Relaxed surfaces of YVB4 (Pbam)

Miller indices refer to the conventional cell with roughly a = 6.0 Å, b = 11.6 Å, c = 3.5 Å. A slab's termination, or an adsorbate's site, needn't be the most stable one. Unless it was free, the lattice is the bulk crystal's, which may come from another functional.

A (211) slab (80 B, 20 V and 20 Y atoms), relaxed in r2SCAN:
120
Lattice="9.1298 0 0 2.5905 11.8395 0 0 0 25.3411" pbc="T T F"
Y 7.03 1.189 7.916
B 4.276 1.525 7.931
B 3.813 5.83 7.905
B 8.041 5.897 7.923
V 5.923 6.371 7.95
Y 10.62 7.063 7.924
B 7.829 7.526 7.885
B 7.121 11.728 7.906
B 2.721 11.83 7.932
V 2.396 0.399 7.954
B 8.902 3.121 8.236
B 3.308 8.95 8.172
Y 2.498 3.453 8.345
Y 6.094 9.395 8.423
B 4.106 7.494 8.501
B 0.555 1.591 8.556
V 10.575 10.121 8.6
B 3.659 10.544 8.585
V 6.985 4.156 8.658
B 4.821 4.631 8.676
B 9.138 4.754 8.66
B 8.703 8.844 8.676
B 8.358 10.714 8.672
B 5.153 2.851 8.771
B 1.823 1.233 9.916
B 5.367 7.244 9.916
B 4.696 11.254 9.926
B 1.225 5.32 9.977
B 5.71 5.502 9.979
V 3.474 5.901 9.991
B 9.364 11.402 10.005
B 9.919 8.535 10.102
V 11.62 11.827 10.073
B 6.379 2.669 10.214
Y 4.454 0.763 10.327
Y 8.05 6.658 10.316
Y 9.029 2.992 10.746
B 1.545 6.982 10.667
Y 3.488 8.946 10.731
B 7.134 1.125 10.764
V 4.48 3.783 10.764
V 8.05 9.72 10.755
B 10.274 10.125 10.818
B 2.219 4.192 10.894
B 6.683 4.367 10.901
B 2.568 2.467 11.016
B 6.107 8.477 11.003
B 5.787 10.272 10.983
B 8.346 0.789 12.132
B 3.112 5.067 12.125
B 2.748 6.793 12.061
B 11.241 10.811 12.134
B 7.753 4.862 12.279
V 9.986 5.439 12.296
B 7.312 8.136 12.345
B 6.764 10.952 12.28
V 9.032 11.362 12.27
B 3.783 2.279 12.396
Y 1.85 0.332 12.468
Y 5.435 6.25 12.458
Y 6.411 2.566 12.883
B 8.063 6.536 12.945
Y 9.997 8.483 12.873
B 4.534 0.679 12.996
V 1.86 3.377 13.045
B 4.093 3.953 13.063
V 5.405 9.293 13.071
B 7.673 9.703 13.061
B 8.734 3.748 13.216
B 3.5 8.026 13.209
B 3.196 9.844 13.207
B 9.098 2.022 13.28
B 5.739 0.338 14.338
B 9.279 6.348 14.325
B 5.163 4.449 14.44
B 9.627 4.624 14.447
B 8.65 10.383 14.359
B 4.163 10.53 14.523
V 7.366 5.033 14.577
Y 2.818 5.823 14.595
B 4.712 7.691 14.577
V 6.387 10.935 14.587
Y 10.949 11.709 14.61
B 1.171 1.833 14.674
Y 3.797 2.157 15.025
Y 7.392 8.052 15.014
B 5.467 6.146 15.127
B 1.927 0.28 15.24
V 2.817 8.828 15.268
B 5.073 9.253 15.336
B 6.479 1.572 15.425
V 8.373 2.915 15.351
B 6.136 3.313 15.362
B 1.491 3.496 15.364
B 10.023 7.583 15.425
B 9.74 9.401 15.415
B 6.694 5.965 16.57
B 2.708 4.061 16.681
B 7.025 4.184 16.666
V 4.861 4.66 16.683
B 6.079 9.941 16.669
V 3.862 10.534 16.741
B 5.734 11.811 16.665
B 7.74 1.321 16.84
B 2.162 7.224 16.785
B 10.778 10.111 16.757
Y 8.343 11.26 16.918
Y 9.349 5.362 16.996
B 2.944 5.694 17.105
B 11.129 11.705 17.169
Y 1.226 1.753 17.417
V 5.923 2.444 17.391
B 3.805 2.919 17.418
B 8.033 2.985 17.436
B 7.571 7.291 17.41
Y 4.816 7.627 17.425
V 9.451 8.416 17.387
B 2.586 8.825 17.409
B 7.316 8.927 17.435
B 4.018 1.29 17.456

A (041) slab (80 B, 20 V and 20 Y atoms), relaxed in r2SCAN:
120
Lattice="6.0043 0 0 0 18.0074 0 0 0 25.3255" pbc="T T F"
Y 3.745 2.613 7.888
B 5.32 4.615 7.917
V 5.251 6.923 7.937
B 4.408 8.942 7.889
B 0.071 8.961 7.907
Y 5.261 11.616 7.888
B 3.686 13.618 7.917
V 3.756 15.927 7.937
B 4.598 17.946 7.889
B 2.931 17.965 7.907
B 2.216 4.749 8.194
B 0.786 13.753 8.194
Y 2.246 7.569 8.423
Y 0.756 16.573 8.423
B 3.808 5.286 8.515
B 5.198 14.29 8.515
V 0.771 3.099 8.594
B 0.707 5.352 8.625
V 2.231 12.102 8.594
B 2.295 14.356 8.625
B 1.727 1.037 8.688
B 5.82 0.991 8.669
B 1.275 10.041 8.688
B 3.186 9.994 8.669
B 0.146 6.492 9.943
B 4.291 6.476 9.879
B 2.856 15.495 9.943
B 4.715 15.48 9.879
B 5.303 2.096 9.987
B 3.703 11.099 9.987
B 2.189 2.195 10.124
V 5.234 4.393 10.06
B 0.814 11.198 10.124
V 3.773 13.397 10.06
Y 3.726 0.009 10.304
Y 5.28 9.012 10.304
B 3.811 2.691 10.706
Y 2.246 4.915 10.739
B 5.195 11.694 10.706
Y 0.756 13.919 10.739
V 0.744 0.532 10.762
B 0.681 2.803 10.822
V 2.258 9.536 10.762
B 2.321 11.807 10.822
B 1.302 7.428 11.018
B 3.141 7.389 10.957
B 1.7 16.432 11.018
B 5.866 16.393 10.957
B 4.28 3.832 12.08
B 0.142 3.875 12.133
B 4.726 12.835 12.08
B 2.86 12.878 12.133
V 5.256 1.762 12.251
B 3.678 8.46 12.258
V 3.75 10.765 12.251
B 5.329 17.463 12.258
B 0.834 8.568 12.367
B 2.168 17.572 12.367
Y 5.256 6.374 12.452
Y 3.75 15.378 12.452
Y 2.254 2.25 12.873
Y 0.748 11.253 12.873
B 3.836 0.055 12.959
B 5.171 9.059 12.959
B 0.675 0.164 13.067
V 2.254 6.862 13.075
B 2.327 9.168 13.067
V 0.748 15.866 13.075
B 3.145 4.749 13.192
B 1.278 4.792 13.245
B 1.724 13.795 13.245
B 5.862 13.753 13.192
B 4.304 1.195 14.308
B 4.702 10.199 14.308
B 0.139 1.234 14.369
B 2.864 10.238 14.369
B 3.683 5.82 14.503
B 5.323 14.824 14.503
Y 5.248 3.708 14.587
B 0.809 5.933 14.62
V 3.746 8.091 14.564
Y 3.758 12.712 14.587
B 2.193 14.936 14.62
V 5.26 17.095 14.564
Y 0.724 8.615 15.021
Y 2.278 17.619 15.021
B 5.191 6.429 15.202
B 3.816 15.432 15.202
V 2.232 4.23 15.265
B 2.301 6.528 15.338
V 0.771 13.234 15.265
B 0.701 15.531 15.338
B 1.289 2.147 15.447
B 3.148 2.132 15.383
B 5.858 11.135 15.383
B 1.713 11.151 15.447
B 4.729 7.586 16.638
B 4.277 16.59 16.638
B 3.709 3.271 16.7
V 3.773 5.525 16.731
B 2.818 7.633 16.656
B 5.297 12.275 16.7
V 5.233 14.528 16.731
B 0.184 16.636 16.656
B 0.806 3.338 16.81
B 2.196 12.341 16.81
Y 5.248 1.055 16.902
Y 3.758 10.058 16.902
B 5.218 3.875 17.131
B 3.788 12.878 17.131
V 2.248 1.7 17.389
B 2.318 4.009 17.408
Y 0.743 6.011 17.437
B 1.596 8.685 17.437
B 5.933 8.666 17.418
V 0.754 10.704 17.389
B 0.684 13.013 17.408
Y 2.259 15.014 17.437
B 1.406 17.689 17.437
B 3.073 17.67 17.418

A (010) slab (16 B, 4 V and 4 Y atoms), relaxed in r2SCAN:
24
Lattice="3.4388 0 0 0 6.0043 0 0 0 25.5684" pbc="T T F"
B 1.719 3.008 7.773
B 1.719 1.367 7.871
Y 0 5.279 8.136
V 0 2.242 8.787
B 1.719 3.715 9.338
B 1.719 0.799 9.545
B 1.719 5.197 10.252
B 1.719 2.323 10.445
V 0 3.76 10.823
Y 0 0.756 11.628
B 1.719 4.714 12.035
B 1.719 2.865 12.116
B 1.719 1.712 13.533
B 1.719 5.867 13.453
Y 0 3.758 13.94
V 0 0.758 14.745
B 1.719 5.325 15.123
B 1.719 2.195 15.316
B 1.719 3.801 16.023
B 1.719 0.713 16.231
V 0 5.244 16.781
Y 0 2.277 17.433
B 1.719 4.369 17.697
B 1.719 0.006 17.795

A (110) slab (32 B, 8 V and 8 Y atoms), relaxed in r2SCAN:
48
Lattice="3.4388 0 0 0 13.0809 0 0 0 25.6753" pbc="T T F"
Y 0 7.423 7.692
B 1.719 5.334 7.85
B 1.719 3.708 8.108
B 1.719 9.251 8.538
V 0 4.647 8.928
Y 0 1.524 8.977
B 1.719 10.85 9.228
B 1.719 12.598 9.196
B 1.719 6.24 9.352
B 1.719 7.964 9.709
B 1.719 3.318 9.795
V 0 9.518 9.834
V 0 11.887 10.283
B 1.719 4.937 10.549
B 1.719 0.306 10.741
B 1.719 2.076 11.041
B 1.719 10.508 11.022
V 0 3.628 11.256
B 1.719 8.779 11.348
Y 0 6.741 11.375
B 1.719 12.013 11.943
B 1.719 4.796 12.289
Y 0 0.864 12.714
B 1.719 2.997 12.667
B 1.719 8.027 13.008
Y 0 10.16 12.961
B 1.719 6.228 13.386
B 1.719 12.092 13.733
B 1.719 2.245 14.327
Y 0 4.283 14.301
V 0 7.396 14.42
B 1.719 8.948 14.634
B 1.719 0.516 14.654
B 1.719 10.718 14.935
B 1.719 6.088 15.127
V 0 12.218 15.392
V 0 1.506 15.842
B 1.719 7.706 15.88
B 1.719 3.06 15.966
B 1.719 4.784 16.324
B 1.719 0.174 16.447
B 1.719 11.507 16.48
V 0 6.377 16.748
Y 0 9.5 16.699
B 1.719 1.774 17.138
B 1.719 7.316 17.568
B 1.719 5.69 17.825
Y 0 3.601 17.983
